Relaxed structures: Fd-3m TiW(100) [bcc (100)] on I4/mcm Ba3SiO5(001)

5 cells of TiW(100) on 2 of Ba3SiO5(001), with [031] along [110]; the film is strained by +2.3% and +2.3% in the plane and −3.0% along its normal. The learned potential PET-MAD placed the film on the substrate, for up to three pairs of terminations. DFT then relaxed up to 6 Å on each side of the interface, with the rest of the substrate held and the rest of the film rigid, and the same atoms of each slab alone.

The interface (48 Ba, 80 O, 16 Si, 40 Ti and 40 W atoms), relaxed in r2SCAN+rVV10:
224
Lattice="7.2517 7.2517 0 -7.2517 7.2517 0 0 0 50.4" pbc="T T F"
Ba -1.165 1.927 7.424
Ba 1.157 5.317 7.42
O -0.014 7.24 7.361
O 7.238 7.24 7.361
Ba -1.165 9.179 7.424
Ba 1.157 12.569 7.42
O 0.989 2.771 9.036
O -0.985 4.454 9.02
O 0.989 10.022 9.036
O -0.985 11.706 9.02
O -4.509 6.19 9.115
O 2.743 6.19 9.115
O -2.739 8.317 9.129
O 4.512 8.317 9.129
Si 0.001 3.621 10.022
Si -3.626 7.249 9.999
Si 3.626 7.249 9.999
Si 0.001 10.873 10.022
Ba 0.002 0.002 10.145
Ba -3.626 3.628 10.094
Ba 3.626 3.628 10.094
Ba 0.002 7.253 10.145
O -0.877 2.658 11.032
O 0.877 4.599 11.02
O -2.651 6.378 11.026
O 4.601 6.378 11.026
O -4.601 8.111 11.032
O 2.65 8.111 11.032
O -0.877 9.91 11.032
O 0.876 11.85 11.02
O 0 0 12.834
Ba 1.318 2.308 12.834
O -3.626 3.626 12.834
O 3.626 3.626 12.834
Ba -1.318 4.944 12.834
Ba -4.944 5.934 12.834
Ba 2.308 5.934 12.834
O 0 7.252 12.834
Ba -2.308 8.57 12.834
Ba 4.944 8.57 12.834
Ba 1.318 9.559 12.834
Ba -1.318 12.196 12.834
O -0.929 2.697 14.661
O 0.929 4.555 14.661
O -2.697 6.323 14.661
O 4.555 6.323 14.661
O -4.555 8.181 14.661
O 2.697 8.181 14.661
O -0.929 9.949 14.661
O 0.929 11.806 14.661
Ba 0 0 15.644
Ba -3.626 3.626 15.644
Si 0 3.626 15.644
Ba 3.626 3.626 15.644
Si -3.626 7.252 15.644
Ba 0 7.252 15.644
Si 3.626 7.252 15.644
Si 0 10.878 15.644
O 0.929 2.697 16.628
O -0.929 4.555 16.628
O -4.555 6.323 16.628
O 2.697 6.323 16.628
O -2.697 8.181 16.628
O 4.555 8.181 16.628
O 0.929 9.949 16.628
O -0.929 11.806 16.628
O 0 0 18.455
Ba -1.318 2.308 18.455
O -3.626 3.626 18.455
O 3.626 3.626 18.455
Ba 1.318 4.944 18.455
Ba -2.308 5.934 18.455
Ba 4.944 5.933 18.455
O 0 7.252 18.455
Ba -4.944 8.57 18.455
Ba 2.308 8.57 18.455
Ba -1.318 9.559 18.455
Ba 1.318 12.196 18.455
O 0.929 2.697 20.281
O -0.929 4.555 20.281
O -4.555 6.323 20.281
O 2.697 6.323 20.281
O -2.697 8.181 20.281
O 4.555 8.181 20.281
O 0.929 9.949 20.281
O -0.929 11.806 20.281
Ba 0 0 21.265
Ba -3.626 3.626 21.265
Si 0 3.626 21.265
Ba 3.626 3.626 21.265
Si -3.626 7.252 21.265
Ba 0 7.252 21.265
Si 3.626 7.252 21.265
Si 0 10.878 21.265
O -0.929 2.697 22.249
O 0.929 4.555 22.249
O -2.697 6.323 22.249
O 4.555 6.323 22.249
O -4.555 8.181 22.249
O 2.697 8.181 22.249
O -0.929 9.949 22.249
O 0.929 11.806 22.249
Ba 1.289 2.319 24.091
O -3.62 3.626 24.144
O 3.622 3.626 24.143
Ba -1.288 4.933 24.092
Ba -4.943 5.951 24.075
Ba 2.308 5.955 24.073
Ba 4.945 8.549 24.074
Ba -2.308 8.553 24.075
Ba 1.291 9.57 24.092
Ba -1.29 12.186 24.093
O 0.003 7.252 24.163
O 7.25 7.252 24.164
O -0.918 2.702 25.877
O 0.922 4.55 25.877
O -2.697 6.338 25.875
O 4.524 6.311 25.878
O -4.554 8.165 25.873
O 2.726 8.193 25.875
O -0.925 9.96 25.866
O 0.927 11.796 25.865
Ba 3.618 3.642 26.691
Ba 3.636 10.863 26.69
Ba 0.007 0.015 26.826
Ba -0.001 7.239 26.826
Si 0.002 3.626 26.913
Si -3.626 7.252 26.879
Si 3.625 7.254 26.886
Si 0.001 10.878 26.896
O 1 2.646 27.762
O -0.995 4.607 27.762
O 0.988 9.895 27.752
O -0.985 11.862 27.752
O -4.528 6.315 27.875
O 2.688 6.354 27.881
O -2.724 8.19 27.874
O 4.561 8.159 27.877
Ba -2.475 5.646 29.507
Ba 4.867 5.682 29.501
Ba 2.392 8.833 29.503
Ba -4.77 8.864 29.512
O -3.591 10.9 30.759
O 3.598 10.869 30.759
Ti -2.336 10.224 32.098
Ti 2.345 11.549 32.098
W -2.41 2.992 32.3
W 2.419 4.276 32.3
Ti 0.585 1.399 32.39
Ti -0.587 5.876 32.393
Ti 3.633 7.263 32.5
W -3.618 7.26 32.6
W 0.705 8.627 32.581
W -0.698 13.15 32.58
Ti 0.005 3.636 33.668
Ti -5.782 6.514 33.738
Ti -1.46 8.011 33.742
W -2.866 5.061 33.794
Ti 4.383 5.057 33.794
W 1.487 6.48 33.833
W 5.774 8.042 33.837
W -4.377 9.46 33.793
Ti 2.878 9.466 33.794
W 0.005 10.889 33.752
W 0.696 1.488 35.337
Ti -2.15 2.926 35.316
Ti 2.16 4.346 35.315
W -0.686 5.783 35.337
Ti -3.621 7.262 35.317
Ti 0.719 8.721 35.327
W -2.163 10.156 35.343
W 2.172 11.62 35.343
Ti -0.708 13.054 35.327
W 3.63 7.261 35.358
W 0.005 3.636 36.894
Ti -2.903 5.087 36.892
W 4.358 5.072 36.907
W -5.792 6.532 36.899
Ti 1.457 6.539 36.91
W -1.449 7.991 36.9
Ti 5.804 7.985 36.911
Ti -4.339 9.437 36.892
W 2.904 9.45 36.907
Ti 0.005 10.887 36.892
Ti 0.73 1.459 38.427
W -2.171 2.91 38.426
W 2.18 4.361 38.426
Ti -0.72 5.81 38.427
W -3.621 7.261 38.426
Ti 3.631 7.26 38.427
W 0.73 8.712 38.426
Ti -2.171 10.161 38.427
Ti 2.18 11.612 38.427
W -0.72 13.063 38.426
Ti 0.003 3.633 39.99
W -2.897 5.085 39.958
Ti 4.354 5.083 39.99
Ti -5.798 6.534 39.99
W 1.454 6.535 39.958
Ti -1.447 7.984 39.99
W 5.805 7.985 39.958
W -4.347 9.436 39.958
Ti 2.904 9.434 39.99
W 0.004 10.886 39.958
W 0.728 1.46 41.539
W -0.722 5.811 41.539
W 3.629 7.261 41.539
W -2.172 10.162 41.539
W 2.179 11.612 41.539
Ti -2.173 2.908 41.56
Ti 2.178 4.358 41.56
Ti -3.624 7.259 41.56
Ti 0.727 8.709 41.56
Ti -0.723 13.06 41.56
W -0.002 3.64 42.839
W 4.349 5.09 42.839
W -5.803 6.541 42.839
W -1.452 7.991 42.839
W 2.899 9.442 42.839
Ti -2.889 5.079 43.063
Ti 1.462 6.53 43.063
Ti 5.813 7.98 43.063
Ti -4.34 9.431 43.063
Ti 0.011 10.881 43.063

The strained slab of Fd-3m TiW(100) [bcc (100)] alone (40 Ti and 40 W atoms), relaxed in r2SCAN+rVV10:
80
Lattice="7.2517 7.2517 0 -7.2517 7.2517 0 0 0 24" pbc="T T F"
Ti 0.729 1.462 6.625
Ti -0.72 5.813 6.625
Ti 3.63 7.263 6.625
Ti -2.171 10.163 6.625
Ti 2.18 11.614 6.625
W -2.17 2.913 6.873
W 2.18 4.363 6.873
W -3.621 7.264 6.873
W 0.73 8.714 6.873
W -0.72 13.065 6.873
Ti 0.005 3.638 8.069
W -2.896 5.088 8.133
Ti 4.356 5.088 8.068
Ti -5.796 6.538 8.068
W 1.455 6.539 8.133
Ti -1.445 7.989 8.069
W 5.806 7.989 8.134
W -4.346 9.439 8.133
Ti 2.906 9.439 8.069
W 0.005 10.89 8.133
Ti -2.17 2.913 9.648
Ti 2.181 4.363 9.648
Ti -3.621 7.264 9.648
Ti 0.73 8.714 9.648
Ti -0.72 13.065 9.648
W 0.731 1.463 9.674
W -0.72 5.814 9.674
W 3.631 7.264 9.674
W -2.17 10.165 9.674
W 2.181 11.615 9.674
W 0.005 3.638 11.234
Ti -2.896 5.089 11.243
W 4.356 5.088 11.234
W -5.796 6.538 11.234
Ti 1.455 6.539 11.243
W -1.445 7.989 11.234
Ti 5.806 7.99 11.243
Ti -4.346 9.44 11.243
W 2.906 9.439 11.234
Ti 0.005 10.89 11.243
Ti 0.73 1.462 12.764
W -2.171 2.913 12.763
W 2.18 4.363 12.763
Ti -0.72 5.813 12.764
W -3.621 7.264 12.763
Ti 3.631 7.263 12.764
W 0.73 8.714 12.763
Ti -2.171 10.164 12.764
Ti 2.18 11.614 12.764
W -0.72 13.065 12.763
Ti 0.003 3.635 14.327
W -2.897 5.087 14.295
Ti 4.354 5.086 14.327
Ti -5.798 6.536 14.327
W 1.454 6.537 14.295
Ti -1.447 7.987 14.327
W 5.805 7.988 14.295
W -4.347 9.438 14.295
Ti 2.904 9.437 14.327
W 0.004 10.889 14.295
W 0.729 1.462 15.876
Ti -2.173 2.91 15.896
Ti 2.178 4.361 15.896
W -0.722 5.813 15.876
Ti -3.624 7.261 15.896
W 3.629 7.264 15.876
Ti 0.727 8.712 15.896
W -2.172 10.164 15.876
W 2.179 11.615 15.876
Ti -0.723 13.063 15.896
W -0.002 3.643 17.176
W 4.349 5.093 17.176
W -5.803 6.543 17.176
W -1.452 7.994 17.176
W 2.899 9.444 17.176
Ti -2.889 5.082 17.399
Ti 1.462 6.532 17.399
Ti 5.813 7.982 17.399
Ti -4.34 9.433 17.399
Ti 0.011 10.883 17.399
